Relaxed structures from a DFT study of CF3 adsorbed on bare C54-TiSi2(001)

They can include metastable forms and reference structures, such as a clean host or a free molecule. Learned potentials proposed many of the starting structures, and made any amorphous part.

A slab (CF3Si64Ti32), relaxed in r2SCAN+rVV10 with the first 48 atoms held:
100
Lattice="12.5473 0 0 -1.763 12.492 0 0 0 23" pbc="T T F"
Si 4.962 0.254 5
Ti 2.242 0.781 5
Si 12.07 1.307 5
Si 9.447 1.816 5
Ti 6.727 2.342 5
Si 4.008 2.869 5
Si 1.384 3.377 5
Ti 11.212 3.904 5
Si 8.493 4.43 5
Si 5.869 4.939 5
Ti 3.15 5.465 5
Si 0.43 5.992 5
Si 10.354 6.5 5
Ti 7.635 7.027 5
Si 4.915 7.553 5
Si 2.292 8.062 5
Ti -0.428 8.588 5
Si 9.4 9.115 5
Si 6.776 9.623 5
Ti 4.057 10.15 5
Si 1.337 10.676 5
Si -1.286 11.184 5
Ti 8.542 11.711 5
Si 5.822 12.238 5
Ti 0 0 7.127
Si 9.828 0.527 7.127
Si 7.204 1.035 7.127
Ti 4.485 1.562 7.127
Si 1.765 2.088 7.127
Si 11.689 2.596 7.127
Ti 8.97 3.123 7.127
Si 6.25 3.65 7.127
Si 3.627 4.158 7.127
Ti 0.907 4.684 7.127
Si 10.735 5.211 7.127
Si 8.112 5.719 7.127
Ti 5.392 6.246 7.127
Si 2.673 6.773 7.127
Si 0.049 7.281 7.127
Ti 9.877 7.808 7.127
Si 7.157 8.334 7.127
Si 4.534 8.842 7.127
Ti 1.815 9.369 7.127
Si -0.905 9.896 7.127
Si 9.019 10.404 7.127
Ti 6.299 10.931 7.127
Si 3.58 11.457 7.127
Si 0.956 11.965 7.127
Ti 6.271 0 9.245
Ti 2.715 3.111 9.244
Si -0.02 3.641 9.241
Ti 8.086 9.373 9.245
Si 9.848 11.46 9.25
Si 3.544 0.566 9.292
Si 0.933 1.054 9.252
Ti 10.755 1.56 9.314
Si 8.054 2.052 9.26
Si 5.437 2.544 9.293
Si 9.88 4.176 9.275
Ti 7.185 4.679 9.333
Si 4.499 5.168 9.259
Si 1.853 5.648 9.275
Si 8.918 6.815 9.304
Si 6.299 7.305 9.268
Si 0.908 8.323 9.273
Si 10.8 8.849 9.255
Si 5.357 9.945 9.297
Si 2.727 10.443 9.263
Ti 0.025 10.927 9.334
Si 7.234 11.926 9.295
Ti -0.884 6.259 9.388
Ti 3.597 7.805 9.357
Si -0.216 4.8 11.321
Ti 1.492 6.983 11.34
Si 11.27 0.126 11.372
Ti 8.574 0.74 11.408
Ti 0.414 2.337 11.394
Si 10.256 3.027 11.387
Si 7.708 3.188 11.378
Ti 5.026 3.853 11.401
Ti 9.357 5.469 11.432
Si 6.694 6.187 11.394
Si 4.173 6.288 11.383
Si 8.585 8.187 11.427
Ti 5.785 8.63 11.397
Si 3.073 9.341 11.4
Si 0.534 9.411 11.438
Ti 10.383 10.175 11.353
Si 7.655 10.584 11.434
Ti 2.196 11.762 11.403
Si -0.5 12.397 11.363
Si 5.861 1.182 11.464
Si 3.129 1.932 11.456
Si 2.325 4.308 11.473
Si 11.193 7.685 11.537
Si 4.928 11.297 11.461
C 11.068 7.06 13.424
F 10.097 5.96 13.472
F -0.38 6.518 13.988
F 10.583 7.932 14.308

A slab (CF3Si64Ti32), relaxed in r2SCAN+rVV10 with the first 48 atoms held:
100
Lattice="12.5473 0 0 -1.763 12.492 0 0 0 23" pbc="T T F"
Si 4.962 0.254 5
Ti 2.242 0.781 5
Si 12.07 1.307 5
Si 9.447 1.816 5
Ti 6.727 2.342 5
Si 4.008 2.869 5
Si 1.384 3.377 5
Ti 11.212 3.904 5
Si 8.493 4.43 5
Si 5.869 4.939 5
Ti 3.15 5.465 5
Si 0.43 5.992 5
Si 10.354 6.5 5
Ti 7.635 7.027 5
Si 4.915 7.553 5
Si 2.292 8.062 5
Ti -0.428 8.588 5
Si 9.4 9.115 5
Si 6.776 9.623 5
Ti 4.057 10.15 5
Si 1.337 10.676 5
Si -1.286 11.184 5
Ti 8.542 11.711 5
Si 5.822 12.238 5
Ti 0 0 7.127
Si 9.828 0.527 7.127
Si 7.204 1.035 7.127
Ti 4.485 1.562 7.127
Si 1.765 2.088 7.127
Si 11.689 2.596 7.127
Ti 8.97 3.123 7.127
Si 6.25 3.65 7.127
Si 3.627 4.158 7.127
Ti 0.907 4.684 7.127
Si 10.735 5.211 7.127
Si 8.112 5.719 7.127
Ti 5.392 6.246 7.127
Si 2.673 6.773 7.127
Si 0.049 7.281 7.127
Ti 9.877 7.808 7.127
Si 7.157 8.334 7.127
Si 4.534 8.842 7.127
Ti 1.815 9.369 7.127
Si -0.905 9.896 7.127
Si 9.019 10.404 7.127
Ti 6.299 10.931 7.127
Si 3.58 11.457 7.127
Si 0.956 11.965 7.127
Si 1.834 5.728 9.24
Ti 11.648 6.257 9.244
Ti 8.091 9.369 9.245
Si 2.751 10.4 9.25
Ti 4.514 12.488 9.245
Si 3.562 0.52 9.255
Si 0.908 1.044 9.273
Si 8.064 2.064 9.268
Si 5.445 2.554 9.305
Si -0.038 3.72 9.275
Si 9.864 4.201 9.259
Ti 7.178 4.689 9.333
Si 4.483 5.194 9.275
Si 8.925 6.825 9.293
Si 6.309 7.316 9.26
Ti 3.607 7.808 9.314
Si 0.883 8.315 9.252
Si 10.818 8.803 9.293
Si 5.365 9.934 9.295
Ti 0.027 10.934 9.333
Si 9.872 11.418 9.263
Si 7.243 11.915 9.296
Ti 10.766 1.563 9.357
Ti 2.699 3.11 9.389
Ti 0.325 2.385 11.338
Si 2.034 4.57 11.322
Si 11.29 0.028 11.399
Ti 8.577 0.738 11.397
Si 5.776 1.183 11.427
Si 10.19 3.081 11.383
Si 7.668 3.182 11.394
Ti 5.003 3.899 11.431
Ti 9.338 5.515 11.401
Si 6.655 6.178 11.378
Si 4.106 6.342 11.388
Ti 1.4 7.033 11.395
Ti 5.789 8.627 11.409
Si 3.092 9.242 11.372
Si 0.551 9.465 11.363
Ti 10.404 10.099 11.404
Si 4.947 11.274 11.433
Ti 2.217 11.686 11.353
Si -0.48 12.447 11.438
Si 3.165 1.682 11.538
Si -0.508 5.059 11.472
Si 11.233 7.436 11.456
Si 8.503 8.187 11.465
Si 7.67 10.564 11.461
C 3.295 2.307 13.424
F 4.265 3.407 13.47
F 2.197 2.849 13.991
F 3.781 1.435 14.308

A slab (CF3Si64Ti32), relaxed in r2SCAN+rVV10 with the first 48 atoms held:
100
Lattice="12.5473 0 0 -1.763 12.492 0 0 0 23" pbc="T T F"
Si 4.962 0.254 5
Ti 2.242 0.781 5
Si 12.07 1.307 5
Si 9.447 1.816 5
Ti 6.727 2.342 5
Si 4.008 2.869 5
Si 1.384 3.377 5
Ti 11.212 3.904 5
Si 8.493 4.43 5
Si 5.869 4.939 5
Ti 3.15 5.465 5
Si 0.43 5.992 5
Si 10.354 6.5 5
Ti 7.635 7.027 5
Si 4.915 7.553 5
Si 2.292 8.062 5
Ti -0.428 8.588 5
Si 9.4 9.115 5
Si 6.776 9.623 5
Ti 4.057 10.15 5
Si 1.337 10.676 5
Si -1.286 11.184 5
Ti 8.542 11.711 5
Si 5.822 12.238 5
Ti 0 0 7.127
Si 9.828 0.527 7.127
Si 7.204 1.035 7.127
Ti 4.485 1.562 7.127
Si 1.765 2.088 7.127
Si 11.689 2.596 7.127
Ti 8.97 3.123 7.127
Si 6.25 3.65 7.127
Si 3.627 4.158 7.127
Ti 0.907 4.684 7.127
Si 10.735 5.211 7.127
Si 8.112 5.719 7.127
Ti 5.392 6.246 7.127
Si 2.673 6.773 7.127
Si 0.049 7.281 7.127
Ti 9.877 7.808 7.127
Si 7.157 8.334 7.127
Si 4.534 8.842 7.127
Ti 1.815 9.369 7.127
Si -0.905 9.896 7.127
Si 9.019 10.404 7.127
Ti 6.299 10.931 7.127
Si 3.58 11.457 7.127
Si 0.956 11.965 7.127
Ti 11.66 6.253 9.245
Ti 8.085 9.37 9.247
Si 9.889 11.415 9.249
Ti 4.525 12.483 9.246
Si 3.545 0.533 9.267
Si 0.908 1.075 9.289
Si 8.069 2.057 9.263
Si 5.427 2.535 9.284
Ti 2.708 3.12 9.306
Si -0.029 3.682 9.326
Si 9.879 4.198 9.251
Si 4.475 5.198 9.263
Si 1.838 5.709 9.264
Si 8.931 6.825 9.293
Si 6.303 7.32 9.26
Ti 3.607 7.805 9.336
Si 0.889 8.318 9.261
Si 10.82 8.802 9.292
Si 5.355 9.937 9.289
Si 2.743 10.424 9.259
Ti 0.024 10.932 9.316
Si 7.248 11.915 9.291
Ti 10.757 1.567 9.357
Ti 7.17 4.683 9.351
Si 11.262 0.017 11.349
Ti 8.582 0.732 11.394
Si 3.292 1.741 11.377
Si 10.198 3.088 11.352
Si 7.672 3.162 11.399
Ti 5.015 3.862 11.365
Si 2.146 4.522 11.367
Ti 9.359 5.517 11.396
Si 6.676 6.216 11.394
Si 4.145 6.312 11.403
Ti 1.398 7.016 11.399
Si 11.222 7.469 11.44
Ti 5.774 8.636 11.397
Si 3.066 9.271 11.376
Si 0.53 9.471 11.376
Ti 10.405 10.114 11.407
Ti 2.214 11.712 11.406
Si -0.486 12.384 11.383
Si 5.874 1.167 11.478
Si -0.484 5.077 11.466
Si 8.525 8.187 11.465
Si 7.661 10.556 11.467
Si 4.931 11.294 11.461
Ti 0.408 2.377 11.599
F 0.249 2.368 13.408
F 10.316 1.184 14.44
F 10.507 3.194 14.89
C 10.922 2.017 15.264

A slab (CF3Si64Ti32), relaxed in rev-vdW-DF2 with the first 48 atoms held:
100
Lattice="12.6175 0 0 -1.7729 12.5619 0 0 0 23.1288" pbc="T T F"
Si 4.99 0.255 5.028
Ti 2.255 0.785 5.028
Si 12.138 1.314 5.028
Si 9.5 1.826 5.028
Ti 6.765 2.355 5.028
Si 4.03 2.885 5.028
Si 1.392 3.396 5.028
Ti 11.275 3.926 5.028
Si 8.541 4.455 5.028
Si 5.902 4.967 5.028
Ti 3.168 5.496 5.028
Si 0.432 6.026 5.028
Si 10.412 6.536 5.028
Ti 7.678 7.066 5.028
Si 4.942 7.595 5.028
Si 2.305 8.107 5.028
Ti -0.43 8.636 5.028
Si 9.453 9.166 5.028
Si 6.814 9.677 5.028
Ti 4.08 10.207 5.028
Si 1.344 10.736 5.028
Si -1.293 11.247 5.028
Ti 8.59 11.777 5.028
Si 5.855 12.306 5.028
Ti 0 0 7.167
Si 9.883 0.53 7.167
Si 7.244 1.041 7.167
Ti 4.51 1.571 7.167
Si 1.775 2.1 7.167
Si 11.755 2.611 7.167
Ti 9.02 3.141 7.167
Si 6.285 3.67 7.167
Si 3.647 4.181 7.167
Ti 0.912 4.71 7.167
Si 10.795 5.24 7.167
Si 8.157 5.751 7.167
Ti 5.422 6.281 7.167
Si 2.688 6.811 7.167
Si 0.049 7.322 7.167
Ti 9.932 7.852 7.167
Si 7.197 8.381 7.167
Si 4.559 8.892 7.167
Ti 1.825 9.421 7.167
Si -0.91 9.951 7.167
Si 9.069 10.462 7.167
Ti 6.334 10.992 7.167
Si 3.6 11.521 7.167
Si 0.961 12.032 7.167
Ti 6.303 -0.001 9.294
Si 3.563 0.574 9.339
Si 0.907 1.067 9.315
Si 8.125 2.064 9.292
Si 5.445 2.567 9.338
Ti 2.71 3.136 9.295
Si -0.029 3.718 9.338
Si 9.929 4.212 9.325
Si 4.496 5.218 9.329
Si 1.862 5.7 9.337
Ti -0.878 6.281 9.298
Si 6.34 7.355 9.31
Si 0.922 8.352 9.311
Si 10.877 8.841 9.342
Ti 8.133 9.42 9.295
Si 5.386 10.008 9.329
Si 2.729 10.494 9.311
Si 9.938 11.488 9.315
Si 7.279 11.985 9.341
Ti 10.822 1.568 9.38
Si 8.996 6.848 9.361
Ti 3.634 7.844 9.399
Ti 0.025 10.991 9.387
Ti 7.21 4.735 9.465
Ti 8.639 0.746 11.445
Ti 0.373 2.391 11.444
Si 10.29 3.046 11.447
Si 7.725 3.143 11.394
Ti 4.997 3.856 11.446
Ti 1.46 7.03 11.439
Ti 5.787 8.691 11.422
Si 3.084 9.36 11.446
Si 0.532 9.473 11.449
Ti 10.441 10.155 11.448
Ti 2.195 11.81 11.445
Si 11.332 0.065 11.451
Si 5.85 1.201 11.52
Si 3.116 1.921 11.519
Si 2.264 4.362 11.509
Si -0.401 5.069 11.504
Ti 9.479 5.529 11.514
Si 4.211 6.361 11.487
Si 11.3 7.508 11.519
Si 8.505 8.185 11.503
Si 7.676 10.627 11.517
Si 4.983 11.366 11.521
Si -0.512 12.491 11.457
Si 6.716 6.244 11.616
C 7.132 5.758 13.504
F 8.568 5.442 13.585
F 6.534 4.621 13.98
F 6.965 6.697 14.449

A slab (CF3Si64Ti32), relaxed in vdW-DF2 with the first 48 atoms held:
100
Lattice="12.8861 0 0 -1.8106 12.8293 0 0 0 23.621" pbc="T T F"
Si 5.096 0.261 5.135
Ti 2.303 0.802 5.135
Si 12.396 1.342 5.135
Si 9.702 1.865 5.135
Ti 6.909 2.405 5.135
Si 4.116 2.946 5.135
Si 1.421 3.468 5.135
Ti 11.515 4.009 5.135
Si 8.722 4.55 5.135
Si 6.028 5.072 5.135
Ti 3.235 5.613 5.135
Si 0.442 6.154 5.135
Si 10.634 6.676 5.135
Ti 7.841 7.217 5.135
Si 5.048 7.757 5.135
Si 2.354 8.28 5.135
Ti -0.44 8.82 5.135
Si 9.654 9.361 5.135
Si 6.959 9.883 5.135
Ti 4.166 10.424 5.135
Si 1.373 10.964 5.135
Si -1.321 11.486 5.135
Ti 8.773 12.027 5.135
Si 5.979 12.568 5.135
Ti 0 0 7.319
Si 10.093 0.541 7.319
Si 7.399 1.063 7.319
Ti 4.606 1.604 7.319
Si 1.813 2.144 7.319
Si 12.005 2.666 7.319
Ti 9.212 3.207 7.319
Si 6.419 3.749 7.319
Si 3.725 4.27 7.319
Ti 0.931 4.811 7.319
Si 11.025 5.352 7.319
Si 8.331 5.873 7.319
Ti 5.538 6.415 7.319
Si 2.745 6.956 7.319
Si 0.05 7.478 7.319
Ti 10.144 8.019 7.319
Si 7.35 8.559 7.319
Si 4.656 9.081 7.319
Ti 1.864 9.622 7.319
Si -0.929 10.163 7.319
Si 9.262 10.685 7.319
Ti 6.469 11.226 7.319
Si 3.677 11.766 7.319
Si 0.982 12.288 7.319
Si 0.878 1.101 9.436
Si 6.515 7.452 9.443
Si 10.981 9.143 9.447
Si 3.796 0.499 9.499
Si 8.431 2.075 9.482
Si 5.433 2.678 9.483
Si -0.063 3.84 9.466
Si 4.561 5.381 9.504
Si 1.908 5.797 9.501
Si 1.043 8.496 9.457
Ti 8.298 9.607 9.467
Si 5.497 10.211 9.463
Si 2.778 10.645 9.535
Ti 0.027 11.24 9.527
Si 10.133 11.797 9.519
Si 7.486 12.206 9.528
Ti 6.465 0.015 9.596
Ti 11.088 1.59 9.585
Ti 2.762 3.182 9.568
Si 10.111 4.261 9.599
Ti 7.372 4.848 9.612
Ti 11.959 6.46 9.578
Si 9.199 7.014 9.628
Ti 3.716 8.007 9.579
Si 7.023 2.553 11.359
Si -0.305 9.135 11.363
Si 2.084 0.441 11.469
Ti 5.892 8.778 11.517
Ti 0.407 2.469 11.566
Ti 4.947 3.998 11.612
Ti 1.45 7.147 11.629
Ti 10.347 10.354 11.645
Ti 2.529 12.063 11.638
Si 12.251 0.102 11.734
Ti 8.885 0.667 11.654
Si 10.311 3 11.719
Si 2.1 4.626 11.734
Si -0.419 4.917 11.682
Si 4.43 6.536 11.703
Si 2.88 9.472 11.716
Si 5.284 11.28 11.696
Ti 9.73 5.643 11.769
Si 8.556 8.381 11.792
Si 7.731 10.815 11.781
Si 6.906 6.322 11.85
Si 2.938 2.54 12.494
Si 11.813 7.065 12.462
Si 6.403 0.532 12.592
F 8.782 5.413 13.775
C 7.285 5.812 13.77
F 6.677 4.678 14.249
F 7.221 6.736 14.759

A slab (CF3Si64Ti32), relaxed in optB88-vdW with the first 48 atoms held:
100
Lattice="12.6778 0 0 -1.7814 12.6219 0 0 0 23.2392" pbc="T T F"
Si 5.014 0.257 5.052
Ti 2.265 0.789 5.052
Si 12.195 1.321 5.052
Si 9.545 1.835 5.052
Ti 6.797 2.366 5.052
Si 4.05 2.899 5.052
Si 1.398 3.412 5.052
Ti 11.329 3.945 5.052
Si 8.581 4.476 5.052
Si 5.93 4.99 5.052
Ti 3.183 5.522 5.052
Si 0.434 6.054 5.052
Si 10.462 6.568 5.052
Ti 7.714 7.1 5.052
Si 4.966 7.632 5.052
Si 2.316 8.146 5.052
Ti -0.433 8.677 5.052
Si 9.498 9.21 5.052
Si 6.847 9.723 5.052
Ti 4.099 10.256 5.052
Si 1.351 10.787 5.052
Si -1.299 11.3 5.052
Ti 8.631 11.833 5.052
Si 5.883 12.365 5.052
Ti 0 0 7.201
Si 9.93 0.532 7.201
Si 7.279 1.046 7.201
Ti 4.532 1.578 7.201
Si 1.783 2.11 7.201
Si 11.811 2.623 7.201
Ti 9.063 3.156 7.201
Si 6.315 3.688 7.201
Si 3.665 4.201 7.201
Ti 0.916 4.733 7.201
Si 10.847 5.265 7.201
Si 8.196 5.779 7.201
Ti 5.448 6.311 7.201
Si 2.701 6.843 7.201
Si 0.049 7.357 7.201
Ti 9.98 7.889 7.201
Si 7.231 8.421 7.201
Si 4.581 8.934 7.201
Ti 1.834 9.466 7.201
Si -0.914 9.999 7.201
Si 9.113 10.512 7.201
Ti 6.364 11.045 7.201
Si 3.617 11.576 7.201
Si 0.966 12.089 7.201
Si 8.167 2.078 9.331
Ti 2.723 3.153 9.328
Ti -0.883 6.311 9.329
Si 6.368 7.391 9.345
Si 0.932 8.392 9.349
Ti 8.173 9.464 9.329
Ti 4.552 12.62 9.329
Si 3.579 0.585 9.381
Si 0.905 1.072 9.353
Ti 10.872 1.575 9.434
Si 5.469 2.574 9.38
Si -0.033 3.747 9.378
Si 9.97 4.238 9.367
Si 4.521 5.241 9.371
Si 1.875 5.718 9.375
Si 9.035 6.886 9.404
Si 10.928 8.874 9.384
Si 5.41 10.063 9.367
Si 2.738 10.547 9.352
Ti 0.026 11.043 9.436
Si 9.99 11.539 9.356
Si 7.315 12.032 9.38
Ti 7.244 4.757 9.517
Ti 3.652 7.881 9.454
Si 7.747 3.131 11.447
Si 11.408 0.038 11.503
Ti 8.701 0.745 11.474
Ti 0.351 2.408 11.472
Si 10.309 3.082 11.496
Ti 5.024 3.865 11.482
Si 4.252 6.366 11.539
Ti 1.487 7.059 11.466
Ti 5.796 8.731 11.45
Si 3.078 9.432 11.502
Si 0.532 9.489 11.5
Ti 10.495 10.19 11.481
Ti 2.2 11.88 11.479
Si -0.508 12.582 11.507
Si 5.901 1.17 11.589
Si 3.094 1.986 11.599
Si 2.266 4.361 11.572
Si -0.405 5.125 11.567
Ti 9.524 5.567 11.555
Si 11.384 7.506 11.589
Si 8.527 8.251 11.561
Si 7.71 10.652 11.578
Si 5.02 11.438 11.582
Si 6.752 6.294 11.675
F 8.626 5.485 13.625
C 7.179 5.808 13.561
F 6.587 4.672 14.046
F 7.03 6.748 14.509

The free adsorbate (CF3, net moment 1 μB), relaxed in optB88-vdW:
4
CF3
C 0.177 -0.217 -0.116
F -1.038 -0.734 0.058
F 0.71 0.16 1.044
F 0.151 0.791 -0.985
